Relaxed structures from a DFT study of the perfect 60° dislocation in ZnSe (F-43m)

They can include metastable forms and reference structures, such as a clean host or a free molecule. Learned potentials proposed many of the starting structures, and made any amorphous part.

A clean dipole's atoms and cell (144 Se and 144 Zn atoms), relaxed in r2SCAN:
288
Lattice="18.2563 -19.66 -0.5956 23.4876 19.66 0.4668 0 0 8.0139" pbc="T T T"
Se 25.005 -0.43 -0.044
Zn 20.317 0.32 0.03
Se 22.944 -3.712 0.314
Se 29.998 -3.614 0.336
Zn 25.221 -2.879 0.263
Se 27.68 -6.925 0.429
Zn 22.999 -6.158 0.431
Se 20.655 -16.796 0.484
Zn 16.06 -15.973 0.533
Se 23.028 -13.517 0.499
Zn 25.345 -12.681 0.484
Se 25.364 -10.222 0.483
Zn 20.725 -9.458 0.525
Zn 27.678 -9.396 0.49
Se 20.714 -7.024 0.508
Zn 29.996 -6.114 0.468
Zn 18.343 -2.89 0.547
Se 16.083 -13.529 0.593
Zn 18.404 -12.709 0.551
Se 18.406 -10.269 0.593
Se 11.467 -10.21 0.71
Zn 13.79 -9.409 0.661
Se 13.76 -6.976 0.711
Zn 16.081 -6.166 0.66
Se 16.036 -3.744 0.732
Zn 32.34 -2.914 0.675
Se 6.83 -6.931 0.819
Zn 9.153 -6.116 0.778
Se 9.157 -3.673 0.837
Se 37.021 -3.732 0.771
Zn 11.482 -2.848 0.797
Zn 4.548 -2.86 0.886
Se 4.606 -0.405 0.947
Se 11.498 -0.393 0.866
Se 32.516 -0.412 0.906
Se 39.428 -0.442 0.883
Zn 9.221 0.441 0.918
Zn 37.143 0.404 0.915
Zn 16.251 0.311 0.977
Zn 2.307 0.411 0.985
Se 9.356 2.899 1.035
Se 37.227 2.856 1.044
Zn 4.722 3.694 1.051
Zn 11.701 3.699 1.06
Zn 32.72 3.81 1.143
Se 11.728 6.165 1.107
Zn 34.992 7.018 1.128
Se 16.414 2.8 1.197
Se 32.667 6.229 1.19
Zn 14.069 6.931 1.193
Se 14.07 9.412 1.163
Zn 30.318 10.29 1.247
Se 30.394 3.05 1.324
Zn 28.001 7.04 1.313
Se 21.042 9.359 1.349
Se 28 9.475 1.306
Zn 16.401 10.18 1.275
Se 16.41 12.659 1.254
Zn 18.736 13.459 1.328
Zn 25.679 13.512 1.335
Zn 30.469 0.683 1.374
Zn 18.769 3.537 1.446
Se 18.735 6.038 1.367
Se 25.723 6.163 1.406
Zn 21.036 6.887 1.411
Zn 23.346 10.206 1.354
Se 23.368 12.666 1.352
Se 25.714 15.963 1.378
Zn 21.095 16.755 1.396
Zn 25.763 3.72 1.518
Se 23.512 2.837 1.573
Se 28.456 -0.397 1.946
Zn 23.795 0.399 1.925
Se 21.564 -0.46 2.044
Se 26.444 -3.669 2.289
Zn 21.736 -2.898 2.303
Zn 28.749 -2.879 2.291
Se 24.185 -6.963 2.439
Zn 26.485 -6.137 2.421
Se 17.19 -16.809 2.528
Zn 19.51 -15.976 2.493
Se 19.551 -13.531 2.547
Zn 21.872 -12.71 2.507
Se 21.889 -10.265 2.524
Se 28.841 -10.211 2.5
Zn 24.194 -9.418 2.486
Se 31.168 -6.936 2.493
Zn 19.549 -6.204 2.513
Se 19.494 -3.791 2.507
Zn 14.948 -12.69 2.606
Zn 17.253 -9.44 2.606
Se 17.231 -7.008 2.649
Se 12.626 -13.504 2.654
Se 14.932 -10.252 2.655
Zn 10.319 -9.378 2.723
Zn 33.504 -6.184 2.654
Zn 12.625 -6.127 2.725
Se 33.525 -3.7 2.684
Se 10.3 -6.941 2.772
Se 12.607 -3.69 2.789
Zn 14.933 -2.853 2.754
Zn 35.871 -2.911 2.775
Se 5.696 -3.676 2.882
Zn 8.019 -2.846 2.85
Se 8.061 -0.391 2.917
Se 14.92 -0.416 2.888
Se 35.971 -0.441 2.911
Zn 12.67 0.422 2.869
Zn 40.592 0.398 2.891
Zn 33.722 0.464 2.924
Se 1.145 -0.425 2.985
Zn 5.767 0.428 2.954
Se 5.874 2.882 3.05
Zn 8.201 3.71 3.041
Se 12.858 2.885 3.065
Se 33.794 2.901 3.13
Zn 36.12 3.716 3.058
Se 8.246 6.169 3.082
Zn 10.571 6.979 3.107
Zn 15.235 3.613 3.182
Se 15.228 6.101 3.208
Zn 31.51 7.048 3.206
Se 31.482 9.48 3.241
Zn 12.909 10.24 3.153
Zn 29.18 3.839 3.339
Se 29.191 6.253 3.308
Se 17.562 9.351 3.291
Zn 19.875 10.173 3.346
Zn 26.824 10.267 3.315
Se 19.893 12.643 3.335
Se 26.841 12.712 3.333
Zn 29.16 13.538 3.297
Se 22.238 6.1 3.426
Zn 17.563 6.867 3.35
Zn 24.526 6.957 3.406
Se 24.525 9.41 3.358
Zn 22.209 13.475 3.357
Se 22.243 15.934 3.396
Zn 24.564 16.778 3.388
Se 20.012 2.765 3.506
Se 26.969 2.896 3.539
Zn 22.284 3.636 3.548
Se 18.164 -0.617 3.9
Zn 27.221 0.482 3.908
Se 25.005 -0.43 3.963
Zn 20.317 0.32 4.037
Se 22.944 -3.712 4.321
Se 29.998 -3.614 4.343
Zn 25.221 -2.879 4.27
Se 27.68 -6.925 4.436
Zn 22.999 -6.158 4.438
Se 20.655 -16.796 4.491
Zn 16.06 -15.972 4.54
Se 23.028 -13.517 4.506
Zn 25.345 -12.681 4.491
Se 25.364 -10.222 4.49
Zn 20.725 -9.458 4.532
Zn 27.678 -9.396 4.497
Se 20.714 -7.024 4.515
Zn 29.996 -6.114 4.475
Se 16.083 -13.529 4.6
Zn 18.404 -12.709 4.558
Se 18.406 -10.269 4.6
Zn 18.343 -2.89 4.554
Se 11.467 -10.21 4.717
Zn 13.79 -9.409 4.668
Se 13.76 -6.976 4.718
Zn 16.081 -6.166 4.667
Se 16.036 -3.744 4.739
Zn 32.34 -2.914 4.682
Se 6.83 -6.931 4.826
Zn 9.153 -6.116 4.785
Se 9.157 -3.673 4.844
Se 37.021 -3.732 4.778
Zn 11.482 -2.848 4.804
Zn 4.548 -2.86 4.894
Se 11.498 -0.393 4.873
Se 32.516 -0.412 4.913
Se 39.428 -0.442 4.89
Zn 9.221 0.441 4.925
Zn 37.143 0.404 4.922
Se 4.606 -0.405 4.954
Zn 16.251 0.311 4.984
Zn 2.307 0.411 4.992
Se 9.356 2.899 5.042
Se 37.227 2.856 5.051
Zn 4.722 3.694 5.058
Zn 11.701 3.699 5.067
Se 11.728 6.165 5.114
Zn 34.992 7.018 5.135
Se 16.414 2.8 5.204
Zn 32.72 3.81 5.15
Se 32.667 6.229 5.197
Zn 14.069 6.931 5.2
Se 14.07 9.412 5.17
Se 30.394 3.05 5.331
Zn 28.001 7.04 5.32
Se 28 9.475 5.313
Zn 16.401 10.18 5.282
Zn 30.318 10.29 5.254
Se 16.41 12.659 5.261
Zn 18.736 13.459 5.335
Zn 25.679 13.512 5.342
Zn 30.469 0.683 5.381
Se 18.735 6.038 5.374
Se 25.723 6.163 5.413
Zn 21.036 6.887 5.418
Se 21.042 9.359 5.356
Zn 23.346 10.206 5.361
Se 23.368 12.666 5.359
Se 25.714 15.963 5.385
Zn 21.095 16.755 5.403
Zn 18.769 3.537 5.453
Zn 25.763 3.72 5.525
Se 23.512 2.837 5.58
Zn 23.795 0.399 5.932
Se 28.456 -0.397 5.953
Se 21.564 -0.46 6.051
Se 26.444 -3.669 6.296
Zn 21.736 -2.898 6.31
Zn 28.749 -2.879 6.298
Se 24.185 -6.963 6.446
Zn 26.485 -6.137 6.428
Se 17.19 -16.809 6.535
Zn 19.51 -15.976 6.501
Zn 21.872 -12.71 6.514
Se 21.889 -10.265 6.531
Se 28.841 -10.211 6.507
Zn 24.194 -9.418 6.493
Se 31.168 -6.936 6.5
Zn 19.549 -6.204 6.52
Se 19.494 -3.791 6.514
Se 19.551 -13.531 6.554
Zn 14.948 -12.69 6.613
Zn 17.253 -9.44 6.613
Se 12.626 -13.504 6.661
Se 14.932 -10.252 6.662
Zn 10.319 -9.378 6.73
Se 17.231 -7.008 6.656
Zn 33.504 -6.184 6.661
Zn 12.625 -6.127 6.732
Se 33.525 -3.7 6.691
Se 10.3 -6.941 6.779
Se 12.607 -3.69 6.796
Zn 14.933 -2.853 6.761
Zn 35.871 -2.911 6.782
Se 5.696 -3.676 6.889
Zn 8.019 -2.846 6.857
Se 8.061 -0.391 6.924
Se 14.92 -0.416 6.895
Se 35.971 -0.441 6.917
Zn 12.67 0.422 6.876
Zn 40.592 0.398 6.898
Zn 33.722 0.464 6.93
Se 1.145 -0.425 6.992
Zn 5.767 0.428 6.961
Zn 8.201 3.71 7.048
Se 5.874 2.882 7.057
Se 12.858 2.885 7.072
Se 33.794 2.901 7.137
Zn 36.12 3.716 7.065
Se 8.246 6.169 7.089
Zn 10.571 6.979 7.114
Zn 15.235 3.614 7.189
Se 15.228 6.101 7.215
Zn 31.51 7.048 7.213
Se 31.482 9.48 7.248
Zn 12.909 10.24 7.16
Zn 29.18 3.839 7.346
Se 29.191 6.253 7.315
Se 17.562 9.351 7.298
Zn 26.824 10.267 7.322
Se 19.893 12.643 7.342
Se 26.841 12.712 7.34
Zn 29.16 13.538 7.304
Se 22.238 6.1 7.433
Zn 17.563 6.867 7.357
Zn 24.526 6.957 7.413
Se 24.525 9.41 7.365
Zn 19.875 10.173 7.353
Zn 22.209 13.475 7.364
Se 22.243 15.934 7.403
Zn 24.564 16.778 7.395
Se 20.012 2.765 7.513
Se 26.969 2.896 7.546
Zn 22.284 3.636 7.555
Se 18.164 -0.617 7.907
Zn 27.221 0.482 7.915
